Relaxed surfaces of FeSe2 (Pa-3)

Miller indices refer to the conventional cell with roughly a = 5.8 Å. A slab's termination, or an adsorbate's site, needn't be the most stable one. Unless it was free, the lattice is the bulk crystal's, which may come from another functional.

A (100) slab (8 Fe and 16 Se atoms), relaxed in r2SCAN+rVV10:
24
Lattice="5.7482 0 0 0 5.7482 0 0 0 24.1739" pbc="T T F"
Se 2.135 2.099 7.08
Se 0.739 4.973 7.08
Fe 2.816 0.048 7.894
Fe 0.059 2.922 7.894
Se 5.033 0.726 8.404
Se 3.589 3.6 8.404
Se 2.16 0.713 9.96
Se 0.714 3.587 9.96
Fe 2.875 2.872 10.639
Fe 5.747 5.746 10.639
Se 5.043 2.165 11.358
Se 3.58 5.039 11.358
Se 2.168 2.165 12.816
Se 0.706 5.039 12.816
Fe 0.001 2.872 13.535
Fe 2.873 5.746 13.535
Se 5.034 0.713 14.214
Se 3.588 3.587 14.214
Se 2.159 0.726 15.77
Se 0.715 3.6 15.77
Fe 5.69 0.048 16.28
Fe 2.933 2.922 16.28
Se 5.009 2.099 17.094
Se 3.614 4.973 17.094

A (211) slab (20 Fe and 40 Se atoms), relaxed in r2SCAN+rVV10 with the first 18 atoms held:
60
Lattice="8.1291 0 0 0 9.9561 0 0 0 25.8734" pbc="T T F"
Se 5.099 2.067 11.166
Se 7.131 4.571 11.187
Fe 0 0 11.763
Fe 4.065 0 11.763
Se 0.998 5.386 12.34
Se 3.03 7.889 12.36
Fe 2.032 3.319 12.937
Fe 6.097 3.319 12.937
Se 4.065 4.571 12.916
Se 6.097 7.074 12.937
Se 6.097 9.519 12.937
Se 0 2.067 12.957
Se 3.066 1.252 13.534
Se 1.034 8.704 13.513
Fe 0 6.637 14.11
Fe 4.065 6.637 14.11
Se 5.063 2.067 14.686
Se 7.095 4.571 14.707
Se 0.158 9.225 7.491
Se 1.145 2.267 7.565
Se 2.919 4.027 7.582
Se 4.321 1.143 8.062
Se 6.176 3.779 8.152
Se 5.995 6.259 8.229
Fe 2.169 0.234 8.32
Fe 6.231 9.815 8.49
Fe 7.934 7.283 8.591
Se 2.965 8.013 8.741
Se 1.023 5.339 8.825
Fe 4.102 3.31 9.376
Fe 8.112 3.309 9.41
Se 7.134 1.236 10.041
Se 4.999 8.67 10.027
Fe 2.006 6.669 10.529
Se 2.061 0.467 10.581
Se 2.047 2.886 10.612
Se 4.061 5.381 10.55
Fe 6.118 6.633 10.568
Se 8.12 7.92 10.671
Se 8.109 1.256 15.331
Se 2.016 3.722 15.29
Se 2.021 6.164 15.273
Fe 2.042 9.948 15.328
Fe 6.108 9.954 15.301
Se 4.079 8.704 15.399
Se 5.072 5.354 15.804
Se 7.124 7.896 15.869
Fe 4.036 3.301 16.476
Fe 8.099 3.336 16.493
Se 1.122 8.633 17.046
Se 3.103 1.199 17.113
Fe 6.082 6.567 17.382
Fe 0.786 0.972 17.455
Fe 2.047 6.494 17.534
Se 6.494 0.524 17.688
Se 6.022 2.894 17.712
Se 4.104 7.659 17.727
Se 8.06 5.536 17.792
Se 3.028 4.466 18.265
Se 0.923 2.927 18.529

A (111) slab (16 Fe and 32 Se atoms), relaxed in r2SCAN+rVV10 with the first 18 atoms held:
48
Lattice="8.1291 0 0 4.0646 7.04 0 0 0 27.4148" pbc="T T F"
Se 3.03 0.597 11.641
Se 6.097 2.326 11.641
Se 3.066 4.117 11.641
Se 6.097 0.021 12.456
Se 1.034 1.75 12.456
Se 5.063 5.27 12.456
Se 8.129 4.693 13.271
Fe 0 0 13.707
Fe 4.065 0 13.707
Fe 2.032 3.52 13.707
Fe 6.097 3.52 13.707
Se 4.065 2.347 14.144
Se 7.131 1.77 14.959
Se 11.16 5.29 14.959
Se 6.097 7.019 14.959
Se 9.127 2.923 15.774
Se 6.097 4.714 15.774
Se 9.163 6.443 15.774
Se 11.786 6.956 6.433
Se 6.759 6.245 8.128
Se 7.261 2.936 8.219
Fe 4.49 5.825 8.161
Fe 6.993 0.776 8.302
Se 10.377 4.789 8.299
Se 2.144 2.436 9.073
Se 4.944 0.612 9.177
Se 5.187 3.936 9.206
Se 4.088 7.028 10.045
Fe 8.163 2.366 10.322
Fe 4.053 2.343 10.417
Fe 6.096 5.799 10.359
Fe 10.132 5.906 10.371
Se 8.146 4.704 10.777
Se 4.061 2.311 16.682
Fe 6.124 1.163 17.03
Fe 8.125 4.681 17.017
Fe 2.035 1.152 17.128
Fe 4.06 4.762 17.078
Se 0.038 0.038 17.368
Se 7.052 3.004 18.31
Se 10.111 4.641 18.286
Se 7.194 6.37 18.315
Fe 3.366 2.845 18.756
Se 5.003 0.705 19.077
Fe 10.988 6.566 19.085
Se 5.077 4.279 19.196
Se 1.527 1.837 19.419
Se 0.18 0.038 20.668

A (110) slab (12 Fe and 24 Se atoms), relaxed in r2SCAN+rVV10:
36
Lattice="5.7482 0 0 0 8.1291 0 0 0 26.3696" pbc="T T F"
Se 3.155 0.06 7.154
Se 4.968 5.119 8.078
Se 0.666 7.088 8.05
Fe 2.931 6.207 8.243
Fe 2.975 1.942 8.307
Se 5.153 2.007 8.99
Se 2.143 4.065 9.079
Fe 0.056 0.01 10.125
Fe 5.733 4.062 10.094
Se 2.211 1.005 10.207
Se 3.635 7.137 10.183
Se 3.59 4.052 11.125
Se 0.733 6.097 11.154
Se 5.07 1.045 12.163
Fe 2.895 2.041 12.186
Se 0.72 3.036 12.151
Fe 2.904 6.081 12.165
Se 5.073 6.097 13.15
Se 2.199 0 13.22
Fe 0.029 0.016 14.205
Se 3.594 3.061 14.219
Fe 0.021 4.056 14.184
Se 2.196 5.051 14.207
Se 3.607 0 15.216
Se 0.716 2.045 15.245
Se 5.085 5.092 16.163
Fe 2.93 6.087 16.245
Se 0.76 7.089 16.187
Fe 2.859 2.035 16.276
Se 5.017 2.032 17.291
Se 2.279 4.089 17.38
Fe 0.101 4.154 18.063
Fe 0.057 8.019 18.127
Se 2.094 0.978 18.291
Se 3.54 7.138 18.32
Se 0.281 6.037 19.215

A (221) slab (48 Fe and 96 Se atoms), relaxed in r2SCAN+rVV10:
144
Lattice="8.1291 0 0 0 24.3873 0 0 0 25.6363" pbc="T T F"
Se 8.12 8.767 7.072
Se 2.277 0.816 7.193
Se 4.115 21.851 7.214
Se 1.176 6.675 7.252
Se 5.481 18.825 7.459
Se 2.061 17.27 7.722
Se 6.062 5.831 7.776
Se 2.65 14.778 7.77
Se 7.334 1.83 7.864
Se 4.957 15.564 8.085
Fe 6.068 20.932 8.116
Se 0.961 3.473 8.171
Fe 6.168 8.351 8.193
Fe 2.037 8.743 8.233
Se 6.519 12.637 8.288
Fe 2.144 21.085 8.257
Fe 3.27 23.665 8.339
Fe 0.741 0.027 8.589
Se 2.96 10.75 8.605
Se 0.116 19.96 8.665
Se 7.099 22.939 8.719
Se 4.026 7.743 8.835
Fe 4.098 17.673 8.93
Fe 0.049 5.449 9.008
Se 8.035 15.289 9.007
Fe 0.092 17.599 9.038
Se 4.14 3.131 9.112
Fe 4.12 5.435 9.142
Se 5.119 0.008 9.292
Se 0.981 12.187 9.262
Se 6.14 10.461 9.496
Se 3.098 19.649 9.727
Fe 2.113 2.059 9.844
Fe 6.044 14.185 9.846
Se 1.958 22.682 9.806
Fe 6.087 2.059 9.903
Se 7.216 7.405 9.893
Fe 1.952 14.254 9.882
Se 2.054 5.717 10.24
Se 6.136 17.924 10.195
Se 5.092 20.984 10.202
Se 1.04 8.809 10.263
Se 4.006 13.206 10.533
Se 0.038 1.044 10.592
Se 7.115 4.084 10.637
Se 3.039 16.27 10.662
Fe 4.025 10.842 10.81
Fe 0.004 10.828 10.918
Fe 4.071 23.041 10.902
Fe 8.1 23.038 10.9
Se 1.044 17.592 11.121
Se 0 20.631 11.133
Se 5.12 5.403 11.192
Se 4.088 8.471 11.177
Se 3.075 0.716 11.612
Se 2.052 3.721 11.607
Se 7.09 12.883 11.577
Se 6.082 15.926 11.571
Fe 2.056 7.443 11.929
Fe 6.132 7.441 11.943
Fe 2.035 19.637 11.858
Fe 6.111 19.639 11.857
Se 0.959 14.229 12.041
Se 5.074 2.047 12.092
Se 2.026 11.163 12.089
Se 6.097 23.369 12.117
Se 7.097 9.492 12.627
Se 4.066 18.622 12.567
Se 3.035 21.671 12.589
Se 0.032 6.436 12.695
Fe 0.01 4.052 12.837
Fe 4.08 4.057 12.845
Fe 4.055 16.271 12.799
Fe 8.114 16.266 12.791
Se 4.033 13.887 12.942
Se 5.097 10.831 13.009
Se 1.03 23.039 13.047
Se 8.128 1.701 13.069
Se 2.039 9.16 13.547
Se 7.12 18.275 13.544
Se 6.097 21.341 13.519
Se 3.106 6.094 13.595
Fe 2.008 12.879 13.707
Fe 6.062 12.882 13.693
Fe 2.029 0.686 13.778
Fe 6.083 0.683 13.779
Se 2.012 16.602 14.029
Se 0.99 19.607 14.024
Se 6.111 4.397 14.065
Se 5.104 7.439 14.059
Se 7.074 14.92 14.444
Se 3.02 2.731 14.515
Se 8.106 11.851 14.459
Se 4.065 24.079 14.504
Fe 4.06 9.495 14.718
Fe 4.094 21.672 14.736
Fe 8.123 21.669 14.734
Fe 0.04 9.481 14.826
Se 1.025 4.053 14.974
Se 5.078 16.239 15
Se 4.027 19.278 15.044
Se 0.058 7.116 15.103
Se 6.058 2.399 15.441
Se 3.024 11.514 15.373
Se 2.01 14.606 15.396
Se 7.101 23.726 15.434
Se 4.978 12.917 15.744
Fe 6.106 18.263 15.733
Fe 2.112 6.069 15.755
Fe 6.15 6.137 15.79
Fe 1.951 18.263 15.792
Se 2.106 22.028 15.83
Se 0.966 0.674 15.909
Se 6.053 9.862 16.141
Se 7.074 20.315 16.345
Se 3.084 8.136 16.374
Fe 8.074 14.888 16.494
Se 8.053 17.191 16.524
Fe 3.973 2.724 16.598
Se 4.159 5.034 16.629
Fe 4.015 14.874 16.629
Fe 8.095 2.65 16.706
Se 0.039 12.58 16.801
Se 5.094 21.771 16.917
Se 3.949 0.363 16.971
Se 1.105 9.573 17.032
Fe 3.323 20.296 17.048
Se 5.675 7.685 17.349
Fe 0.795 21.045 17.297
Fe 2.027 11.58 17.404
Fe 6.025 11.972 17.444
Fe 1.92 23.625 17.379
Se 3.104 16.85 17.465
Fe 6.126 23.779 17.521
Se 7.237 4.759 17.551
Se 4.859 18.493 17.772
Se 2.004 3.052 17.915
Se 1.414 5.545 17.866
Se 6.132 14.492 17.86
Se 6.713 1.498 18.177
Se 2.889 13.648 18.384
Se 1.787 19.506 18.443
Se 8.079 22.86 18.422
Se 4.073 11.556 18.564
